Relaxed structures from a DFT study of interstitial Cu at the coherent twin boundary on (111) in BN (F-43m)

They can include metastable forms and reference structures, such as a clean host or a free molecule. Learned potentials proposed many of the starting structures, and made any amorphous part.

A guest at one site (B192CuN192, charge +1), relaxed in r2SCAN:
385
Lattice="7.6573 -4.4209 0 0 8.8419 0 0 0 33.382" pbc="T T T"
N 3.838 -2.206 1.527
N 6.39 -2.206 1.527
N 0.009 0.004 1.527
N 2.562 0.004 1.527
N 5.114 0.004 1.527
N 1.285 2.214 1.527
N 3.838 2.215 1.527
N 6.39 2.215 1.527
N 0.009 4.425 1.527
N 2.562 4.425 1.527
N 5.114 4.425 1.527
N 1.285 6.635 1.527
B 5.115 -2.943 2.04
B 1.286 -0.732 2.04
B 3.839 -0.732 2.04
B 6.391 -0.732 2.04
B 0.01 1.478 2.04
B 2.562 1.478 2.04
B 5.115 1.478 2.04
B 1.286 3.688 2.04
B 3.839 3.689 2.04
B 6.391 3.689 2.04
B 0.01 5.899 2.04
B 2.562 5.899 2.04
N 5.117 -2.941 3.606
N 1.289 -0.731 3.606
N 3.841 -0.731 3.605
N 6.393 -0.731 3.606
N 0.012 1.479 3.606
N 2.565 1.48 3.606
N 5.118 1.48 3.606
N 1.288 3.689 3.605
N 3.841 3.69 3.606
N 6.393 3.69 3.606
N 0.012 5.9 3.606
N 2.565 5.9 3.606
B 6.393 -3.678 4.118
B 2.566 -1.467 4.117
B 5.118 -1.467 4.117
B 1.289 0.743 4.118
B 3.842 0.744 4.117
B 6.394 0.743 4.117
B 0.013 2.953 4.118
B 2.566 2.953 4.117
B 5.118 2.954 4.118
B 1.289 5.163 4.117
B 3.841 5.164 4.117
B 0.013 7.374 4.117
N 6.395 -3.676 5.686
N 2.569 -1.466 5.684
N 5.119 -1.465 5.685
N 1.292 0.745 5.685
N 3.846 0.746 5.684
N 6.397 0.744 5.686
N 0.015 2.954 5.686
N 2.568 2.955 5.686
N 5.119 2.956 5.687
N 1.292 5.163 5.684
N 3.843 5.165 5.687
N 0.015 7.375 5.685
B 3.845 -2.202 6.195
B 6.395 -2.201 6.195
B 0.016 0.008 6.194
B 2.572 0.01 6.193
B 5.121 0.008 6.195
B 1.294 2.219 6.196
B 3.844 2.219 6.197
B 6.396 2.218 6.195
B 0.016 4.427 6.195
B 2.568 4.427 6.196
B 5.119 4.43 6.196
B 1.294 6.636 6.191
N 3.848 -2.201 7.768
N 6.396 -2.197 7.766
N 0.019 0.01 7.761
N 2.578 0.012 7.759
N 5.122 0.01 7.767
N 1.296 2.222 7.767
N 3.845 2.221 7.77
N 6.397 2.218 7.764
N 0.018 4.429 7.767
N 2.571 4.427 7.77
N 5.119 4.432 7.768
N 1.299 6.634 7.755
B 5.122 -2.935 8.283
B 1.311 -0.733 8.258
B 3.85 -0.728 8.282
B 6.398 -0.722 8.282
B 0.018 1.494 8.271
B 2.571 1.484 8.285
B 5.116 1.481 8.278
B 1.295 3.694 8.286
B 3.845 3.693 8.287
B 6.393 3.695 8.271
B 0.02 5.901 8.271
B 2.578 5.897 8.274
N 1.325 -0.74 9.813
N 0.016 1.502 9.847
N 5.121 -2.93 9.878
N 3.855 -0.727 9.876
N 6.398 -0.716 9.87
N 2.572 1.485 9.88
N 5.113 1.481 9.863
N 1.295 3.695 9.879
N 3.846 3.695 9.884
N 6.389 3.698 9.854
N 0.023 5.901 9.857
N 2.585 5.893 9.863
B 0.034 0.024 10.29
B 6.38 2.211 10.341
B 1.328 6.623 10.33
B 3.846 -2.196 10.398
B 6.394 -2.182 10.372
B 2.586 0.007 10.381
B 5.122 0.015 10.394
B 1.293 2.223 10.392
B 3.845 2.223 10.399
B 0.019 4.43 10.392
B 2.568 4.424 10.4
B 5.115 4.445 10.388
N 0.21 -0.064 11.748
N 6.376 -2.13 11.943
N 6.402 2.202 11.913
N 1.343 6.586 11.941
N 3.829 -2.19 11.988
N 2.608 0.01 11.971
N 5.117 0.032 11.979
N 1.289 2.214 11.972
N 3.851 2.229 11.988
N 0.015 4.43 11.976
N 2.551 4.418 11.985
N 5.067 4.47 11.985
B 0.104 7.299 12.083
B 1.345 0.733 12.443
B 2.57 -1.458 12.512
B 5.075 -1.406 12.516
B 6.401 0.736 12.503
B 3.85 0.754 12.509
B 0.018 2.969 12.508
B 2.561 2.952 12.512
B 5.113 2.96 12.508
B 1.287 5.138 12.51
B 3.783 5.176 12.521
B 6.103 -3.408 12.56
Cu 7.055 4.039 13.286
N 6.28 -3.409 14.08
N 5.056 -1.423 14.092
N 1.245 0.726 14.074
N 3.805 0.739 14.085
N 6.371 0.729 14.084
N 2.548 2.943 14.084
N 5.091 2.908 14.125
N 0.009 2.988 14.079
N 1.279 5.142 14.088
N 3.801 5.162 14.094
N 2.53 7.367 14.093
N 0.016 7.246 14.398
B 7.63 -2.867 14.62
B 3.797 -0.719 14.623
B 6.361 -0.727 14.616
B 5.077 1.43 14.627
B 2.534 1.472 14.614
B 1.28 3.687 14.616
B 3.809 3.683 14.633
B 2.53 5.891 14.624
B 5.025 -2.892 14.657
B 0.006 5.808 14.669
B 1.282 8.071 14.706
B 6.345 3.383 14.869
N 7.635 -2.948 16.177
N 1.283 -0.733 16.235
N 3.808 -0.738 16.188
N 6.364 -0.749 16.182
N 7.645 1.417 16.238
N 2.536 1.467 16.179
N 5.09 1.453 16.191
N 1.266 3.671 16.183
N 3.811 3.679 16.187
N 2.531 5.889 16.188
N 5.068 5.9 16.202
N 6.343 3.676 16.277
B 7.654 -4.418 16.738
B 6.357 -2.215 16.716
B 2.546 0 16.736
B 5.087 -0.018 16.719
B 7.646 -0.031 16.739
B 1.264 2.204 16.711
B 3.81 2.201 16.714
B 2.532 4.414 16.716
B 5.064 4.426 16.743
B 1.264 6.612 16.741
B 3.801 6.632 16.726
B 6.367 2.154 16.772
N 6.364 -2.22 18.27
N 2.545 -0.002 18.282
N 5.091 -0.012 18.272
N 7.643 -0.024 18.285
N 1.263 2.2 18.267
N 3.814 2.202 18.268
N 6.365 2.189 18.294
N 2.536 4.413 18.27
N 5.08 4.418 18.284
N 7.644 4.418 18.28
N 1.263 6.62 18.284
N 3.808 6.627 18.276
B 5.089 -1.483 18.8
B 7.644 -1.488 18.804
B 1.266 0.732 18.804
B 3.817 0.729 18.803
B 6.368 0.715 18.812
B 2.538 2.939 18.796
B 5.085 2.938 18.806
B 7.646 2.938 18.808
B 1.262 5.144 18.806
B 3.808 5.153 18.806
B 6.364 5.153 18.803
B 2.539 7.363 18.807
N 2.54 2.939 20.348
N 5.092 -1.482 20.351
N 7.645 -1.486 20.353
N 1.265 0.73 20.353
N 3.819 0.73 20.352
N 6.369 0.724 20.357
N 5.091 2.94 20.352
N 7.645 2.94 20.353
N 1.264 5.148 20.353
N 3.813 5.152 20.353
N 6.368 5.151 20.352
N 2.54 7.362 20.354
B 7.646 -2.955 20.879
B 3.818 -0.744 20.877
B 6.37 -0.748 20.879
B 2.542 1.467 20.876
B 5.093 1.465 20.879
B 7.646 1.464 20.879
B 1.265 3.675 20.877
B 3.815 3.677 20.877
B 6.369 3.677 20.877
B 2.54 5.888 20.879
B 5.092 5.888 20.877
B 1.266 8.099 20.879
N 7.648 -2.954 22.429
N 3.82 -0.743 22.428
N 6.372 -0.745 22.429
N 2.544 1.468 22.427
N 5.096 1.467 22.429
N 7.648 1.467 22.428
N 1.267 3.677 22.428
N 3.819 3.678 22.427
N 6.371 3.678 22.428
N 2.543 5.889 22.429
N 5.095 5.888 22.428
N 1.267 8.099 22.428
B 6.372 -2.217 22.952
B 2.544 -0.006 22.951
B 5.097 -0.006 22.952
B 7.649 -0.007 22.951
B 1.268 2.204 22.951
B 3.82 2.205 22.951
B 6.373 2.205 22.951
B 2.544 4.415 22.951
B 5.096 4.415 22.951
B 7.649 4.415 22.952
B 1.268 6.626 22.952
B 3.82 6.626 22.952
N 6.375 -2.216 24.504
N 2.546 -0.005 24.503
N 5.099 -0.005 24.503
N 7.651 -0.005 24.503
N 1.27 2.206 24.503
N 3.822 2.206 24.503
N 6.375 2.206 24.503
N 2.546 4.416 24.503
N 5.098 4.416 24.503
N 7.651 4.416 24.503
N 1.27 6.627 24.504
N 3.822 6.627 24.503
B 5.099 -1.478 25.03
B 7.652 -1.478 25.03
B 1.271 0.733 25.03
B 3.823 0.733 25.03
B 6.376 0.733 25.03
B 2.547 2.943 25.03
B 5.099 2.943 25.03
B 7.652 2.943 25.03
B 1.271 5.153 25.03
B 3.823 5.153 25.03
B 6.376 5.153 25.03
B 2.547 7.364 25.03
N 5.102 -1.476 26.597
N 7.654 -1.477 26.597
N 1.273 0.734 26.597
N 3.826 0.734 26.597
N 6.378 0.734 26.597
N 2.549 2.944 26.597
N 5.102 2.944 26.597
N 7.654 2.944 26.597
N 1.273 5.155 26.597
N 3.826 5.155 26.597
N 6.378 5.155 26.597
N 2.55 7.365 26.597
B 6.379 -2.213 27.12
B 2.55 -0.002 27.12
B 5.103 -0.002 27.12
B 7.655 -0.002 27.12
B 1.274 2.208 27.12
B 3.826 2.208 27.12
B 6.379 2.208 27.12
B 2.55 4.418 27.12
B 5.103 4.418 27.12
B 7.655 4.418 27.12
B 1.274 6.629 27.12
B 3.826 6.629 27.12
N 6.381 -2.212 28.675
N 2.553 -0.001 28.675
N 5.105 -0.001 28.675
N 1.276 2.209 28.675
N 3.829 2.209 28.675
N 6.381 2.209 28.675
N 0 4.42 28.675
N 2.553 4.42 28.675
N 5.105 4.42 28.675
N 1.276 6.63 28.675
N 3.829 6.63 28.675
N 0 8.841 28.675
B 5.106 -2.948 29.194
B 1.277 -0.738 29.194
B 3.829 -0.738 29.194
B 6.382 -0.738 29.194
B 0.001 1.473 29.194
B 2.553 1.473 29.194
B 5.106 1.473 29.194
B 1.277 3.683 29.194
B 3.829 3.683 29.194
B 6.382 3.683 29.194
B 0.001 5.894 29.194
B 2.553 5.894 29.194
N 5.108 -2.947 30.753
N 1.279 -0.736 30.753
N 3.832 -0.736 30.753
N 6.384 -0.736 30.753
N 0.003 1.474 30.753
N 2.556 1.474 30.753
N 5.108 1.474 30.753
N 1.279 3.685 30.753
N 3.832 3.685 30.753
N 6.384 3.685 30.753
N 0.003 5.895 30.753
N 2.556 5.895 30.753
B 6.385 -3.683 31.269
B 2.556 -1.473 31.269
B 5.109 -1.473 31.269
B 1.28 0.738 31.269
B 3.833 0.738 31.269
B 6.385 0.738 31.269
B 0.004 2.948 31.269
B 2.556 2.948 31.269
B 5.109 2.948 31.269
B 1.28 5.159 31.269
B 3.833 5.159 31.269
B 0.004 7.369 31.269
N 6.387 -3.682 32.831
N 2.559 -1.471 32.83
N 5.111 -1.471 32.831
N 1.282 0.739 32.83
N 3.835 0.739 32.831
N 6.387 0.739 32.83
N 0.006 2.95 32.831
N 2.559 2.95 32.83
N 5.111 2.95 32.831
N 1.282 5.16 32.831
N 3.835 5.16 32.831
N 0.006 7.371 32.831
B 3.836 -2.208 33.345
B 6.388 -2.208 33.345
B 0.007 0.003 33.346
B 2.559 0.003 33.345
B 5.112 0.003 33.345
B 1.283 2.213 33.345
B 3.836 2.213 33.345
B 6.388 2.213 33.345
B 0.007 4.424 33.345
B 2.559 4.424 33.345
B 5.112 4.424 33.345
B 1.283 6.634 33.345

A guest at one site (B192CuN192, charge +1), relaxed in r2SCAN:
385
Lattice="7.6573 -4.4209 0 0 8.8419 0 0 0 33.382" pbc="T T T"
N 3.839 -2.207 1.522
N 6.391 -2.206 1.523
N 0.011 0.005 1.522
N 2.563 0.004 1.522
N 5.116 0.004 1.522
N 1.287 2.214 1.522
N 3.84 2.214 1.522
N 6.393 2.215 1.522
N 0.01 4.425 1.523
N 2.563 4.424 1.522
N 5.116 4.425 1.522
N 1.287 6.635 1.522
B 5.116 -2.943 2.034
B 1.288 -0.733 2.033
B 3.84 -0.733 2.033
B 6.392 -0.732 2.034
B 0.011 1.478 2.034
B 2.564 1.478 2.033
B 5.117 1.478 2.033
B 1.287 3.688 2.034
B 3.84 3.688 2.033
B 6.394 3.689 2.033
B 0.012 5.899 2.034
B 2.564 5.897 2.033
N 5.118 -2.942 3.603
N 1.29 -0.732 3.601
N 3.843 -0.733 3.6
N 6.394 -0.731 3.603
N 0.012 1.48 3.603
N 2.566 1.479 3.601
N 5.12 1.48 3.6
N 1.288 3.689 3.603
N 3.843 3.689 3.601
N 6.397 3.691 3.601
N 0.014 5.9 3.604
N 2.566 5.896 3.6
B 6.395 -3.677 4.114
B 2.567 -1.474 4.107
B 5.119 -1.469 4.112
B 1.289 0.743 4.11
B 3.845 0.742 4.108
B 6.396 0.744 4.113
B 0.012 2.954 4.114
B 2.566 2.953 4.112
B 5.123 2.955 4.109
B 1.29 5.161 4.113
B 3.843 5.16 4.112
B 0.015 7.375 4.113
N 6.396 -3.674 5.689
N 2.569 -1.478 5.671
N 5.121 -1.468 5.686
N 1.29 0.744 5.68
N 3.849 0.743 5.673
N 6.398 0.746 5.686
N 0.011 2.956 5.687
N 2.568 2.955 5.682
N 5.13 2.959 5.676
N 1.29 5.161 5.685
N 3.846 5.16 5.685
N 0.017 7.377 5.687
B 3.846 -2.213 6.187
B 6.394 -2.201 6.2
B 0.013 0.012 6.193
B 2.571 -0.005 6.166
B 5.125 0.009 6.188
B 1.287 2.222 6.19
B 3.859 2.225 6.177
B 6.401 2.221 6.196
B 0.012 4.43 6.198
B 2.569 4.426 6.196
B 5.124 4.428 6.198
B 1.292 6.631 6.188
N 2.573 -0.012 7.713
N 3.87 2.232 7.726
N 3.85 -2.217 7.762
N 6.394 -2.199 7.783
N 0.011 0.016 7.774
N 5.129 0.009 7.765
N 1.289 2.228 7.766
N 6.404 2.223 7.776
N 0.011 4.434 7.777
N 2.569 4.43 7.774
N 5.125 4.429 7.78
N 1.291 6.631 7.762
B 3.879 -0.758 8.233
B 2.596 1.495 8.192
B 1.274 8.099 8.235
B 5.122 -2.948 8.301
B 6.397 -0.726 8.3
B 0.013 1.497 8.289
B 5.136 1.486 8.285
B 1.288 3.706 8.279
B 3.848 3.693 8.287
B 6.398 3.695 8.301
B 0.015 5.907 8.296
B 2.569 5.899 8.293
N 2.805 1.389 9.646
N 1.303 -0.749 9.824
N 7.617 -2.899 9.901
N 3.905 -0.8 9.855
N 6.384 -0.718 9.904
N 5.173 1.486 9.887
N 3.845 3.682 9.883
N 6.407 3.702 9.902
N 1.27 3.759 9.864
N 0.017 5.925 9.895
N 2.569 5.897 9.89
N 5.104 5.885 9.9
B 2.671 -0.081 9.979
B 6.332 -2.195 10.439
B 0.01 0.011 10.425
B 5.125 0.014 10.428
B 7.627 0.067 10.436
B 3.905 2.203 10.358
B 6.409 2.228 10.428
B 2.573 4.436 10.425
B 5.116 4.422 10.429
B 1.3 6.628 10.419
B 3.841 6.604 10.428
B 0.978 2.494 10.492
Cu 1.949 1.099 11.161
N 6.352 -2.206 12.011
N 5.083 0 12.007
N 7.61 0.05 12.01
N 3.799 2.2 11.99
N 6.36 2.214 12.002
N 1.174 2.47 12.01
N 5.1 4.416 11.999
N 7.645 4.386 12.037
N 2.561 4.458 11.994
N 1.268 6.626 11.999
N 3.83 6.616 12.004
N 2.567 -0.108 12.299
B 5.081 -1.476 12.54
B 6.351 0.756 12.539
B 5.088 2.947 12.53
B 7.633 2.908 12.543
B 2.527 3.024 12.538
B 1.257 5.169 12.532
B 3.832 5.162 12.532
B 6.361 5.158 12.548
B 7.575 -1.418 12.578
B 3.832 0.708 12.616
B 2.557 7.293 12.581
B 1.242 0.46 12.771
N 5.083 -1.477 14.103
N 7.619 -1.465 14.12
N 3.835 0.742 14.148
N 6.36 0.738 14.104
N 2.531 2.948 14.094
N 5.089 2.943 14.094
N 7.643 2.93 14.106
N 1.26 5.149 14.097
N 3.818 5.147 14.098
N 6.363 5.154 14.102
N 2.54 7.317 14.15
N 1.239 0.733 14.188
B 6.353 -0.734 14.643
B 7.64 1.459 14.633
B 1.253 3.682 14.632
B 3.817 3.68 14.627
B 6.363 3.677 14.629
B 5.085 5.889 14.631
B 7.617 -2.941 14.658
B 3.816 -0.753 14.655
B 2.55 1.478 14.653
B 5.098 1.476 14.651
B 2.541 5.868 14.652
B 1.262 8.055 14.683
N 7.633 -2.949 16.198
N 3.815 -0.746 16.198
N 6.36 -0.739 16.192
N 2.539 1.472 16.194
N 5.097 1.474 16.197
N 7.644 1.464 16.187
N 1.26 3.677 16.185
N 3.815 3.676 16.183
N 6.367 3.678 16.183
N 2.539 5.874 16.199
N 5.089 5.889 16.185
N 1.26 8.087 16.207
B 6.36 -2.213 16.721
B 2.541 -0.007 16.723
B 5.091 -0.003 16.722
B 7.641 -0.007 16.715
B 1.259 2.208 16.718
B 3.819 2.208 16.719
B 6.37 2.205 16.718
B 2.539 4.409 16.718
B 5.09 4.415 16.711
B 7.638 4.414 16.721
B 1.263 6.613 16.726
B 3.814 6.62 16.72
N 6.365 -2.215 18.268
N 2.54 -0.005 18.268
N 5.092 -0.004 18.269
N 7.645 -0.006 18.266
N 1.263 2.205 18.267
N 3.817 2.206 18.268
N 6.371 2.206 18.267
N 2.54 4.411 18.268
N 5.093 4.415 18.263
N 7.643 4.415 18.267
N 1.264 6.621 18.271
N 3.816 6.624 18.268
B 5.092 -1.479 18.794
B 7.644 -1.479 18.792
B 1.264 0.732 18.792
B 3.818 0.732 18.794
B 6.37 0.732 18.792
B 2.541 2.941 18.793
B 5.094 2.942 18.791
B 7.646 2.941 18.794
B 1.265 5.149 18.794
B 3.817 5.15 18.792
B 6.368 5.153 18.792
B 2.541 7.361 18.793
N 5.095 -1.478 20.344
N 7.647 -1.478 20.343
N 1.266 0.732 20.343
N 3.819 0.732 20.344
N 6.372 0.732 20.343
N 2.543 2.942 20.344
N 5.096 2.943 20.342
N 7.648 2.943 20.344
N 1.267 5.152 20.344
N 3.819 5.152 20.343
N 6.371 5.153 20.342
N 2.543 7.363 20.343
B 7.648 -2.952 20.866
B 3.82 -0.741 20.867
B 6.372 -0.741 20.867
B 2.543 1.469 20.867
B 5.096 1.469 20.866
B 7.649 1.469 20.867
B 1.267 3.679 20.867
B 3.82 3.679 20.867
B 6.372 3.68 20.867
B 2.544 5.889 20.867
B 5.096 5.89 20.867
B 1.267 8.101 20.867
N 7.65 -2.951 22.419
N 3.822 -0.74 22.419
N 6.374 -0.74 22.419
N 2.546 1.47 22.419
N 5.098 1.47 22.419
N 7.651 1.47 22.419
N 1.269 3.68 22.419
N 3.822 3.68 22.419
N 6.374 3.681 22.419
N 2.546 5.891 22.419
N 5.098 5.891 22.419
N 1.27 8.101 22.419
B 6.375 -2.214 22.941
B 2.546 -0.003 22.941
B 5.099 -0.003 22.941
B 7.651 -0.003 22.941
B 1.27 2.207 22.941
B 3.823 2.207 22.941
B 6.375 2.207 22.941
B 2.546 4.417 22.941
B 5.099 4.418 22.941
B 7.651 4.418 22.941
B 1.27 6.628 22.941
B 3.823 6.628 22.941
N 6.377 -2.213 24.495
N 2.549 -0.002 24.495
N 5.101 -0.002 24.495
N 7.653 -0.002 24.495
N 1.272 2.208 24.495
N 3.825 2.208 24.495
N 6.377 2.208 24.495
N 2.549 4.418 24.495
N 5.101 4.418 24.495
N 7.653 4.419 24.495
N 1.272 6.629 24.495
N 3.825 6.629 24.495
B 5.102 -1.476 25.02
B 7.654 -1.476 25.02
B 1.273 0.735 25.02
B 3.826 0.735 25.02
B 6.378 0.735 25.02
B 2.549 2.945 25.02
B 5.102 2.945 25.02
B 7.654 2.945 25.02
B 1.273 5.156 25.02
B 3.826 5.156 25.02
B 6.378 5.156 25.02
B 2.549 7.366 25.02
N 5.104 -1.475 26.589
N 1.275 0.736 26.589
N 3.828 0.736 26.589
N 6.38 0.736 26.589
N -0.001 2.946 26.589
N 2.552 2.946 26.589
N 5.104 2.946 26.589
N 1.275 5.157 26.589
N 3.828 5.157 26.589
N 6.38 5.157 26.589
N -0.001 7.367 26.589
N 2.552 7.367 26.589
B 6.381 -2.211 27.11
B 0 -0.001 27.11
B 2.552 -0.001 27.11
B 5.105 -0.001 27.11
B 1.276 2.21 27.11
B 3.829 2.21 27.11
B 6.381 2.21 27.11
B 0 4.42 27.11
B 2.552 4.42 27.11
B 5.105 4.42 27.11
B 1.276 6.631 27.11
B 3.829 6.631 27.11
N 3.831 -2.21 28.668
N 6.383 -2.21 28.668
N 0.002 0 28.668
N 2.555 0 28.668
N 5.107 0 28.668
N 1.278 2.211 28.668
N 3.831 2.211 28.668
N 6.383 2.211 28.668
N 0.002 4.421 28.668
N 2.555 4.421 28.668
N 5.107 4.421 28.668
N 1.278 6.632 28.668
B 5.108 -2.947 29.185
B 1.279 -0.736 29.185
B 3.831 -0.736 29.185
B 6.384 -0.736 29.185
B 0.003 1.474 29.185
B 2.555 1.474 29.185
B 5.108 1.474 29.185
B 1.279 3.685 29.185
B 3.831 3.685 29.185
B 6.384 3.685 29.185
B 0.003 5.895 29.185
B 2.555 5.895 29.185
N 5.11 -2.946 30.746
N 1.281 -0.735 30.746
N 3.834 -0.735 30.746
N 6.386 -0.735 30.746
N 0.005 1.475 30.746
N 2.557 1.475 30.746
N 5.11 1.475 30.746
N 1.281 3.685 30.746
N 3.834 3.685 30.746
N 6.386 3.686 30.746
N 0.005 5.896 30.746
N 2.557 5.896 30.746
B 6.387 -3.682 31.261
B 2.558 -1.472 31.261
B 5.111 -1.472 31.261
B 1.282 0.739 31.261
B 3.834 0.738 31.261
B 6.387 0.739 31.261
B 0.006 2.949 31.261
B 2.558 2.949 31.261
B 5.111 2.949 31.261
B 1.282 5.159 31.261
B 3.834 5.159 31.261
B 0.006 7.37 31.261
N 6.389 -3.681 32.825
N 2.56 -1.471 32.825
N 5.113 -1.471 32.825
N 1.284 0.74 32.825
N 3.837 0.739 32.825
N 6.389 0.74 32.825
N 0.008 2.95 32.825
N 2.56 2.95 32.825
N 5.113 2.95 32.825
N 1.284 5.16 32.825
N 3.836 5.16 32.825
N 0.008 7.371 32.825
B 3.837 -2.208 33.338
B 6.389 -2.207 33.338
B 0.009 0.003 33.338
B 2.561 0.003 33.338
B 5.114 0.003 33.338
B 1.285 2.213 33.338
B 3.837 2.213 33.338
B 6.39 2.214 33.338
B 0.008 4.424 33.338
B 2.561 4.423 33.338
B 5.113 4.424 33.338
B 1.285 6.634 33.338
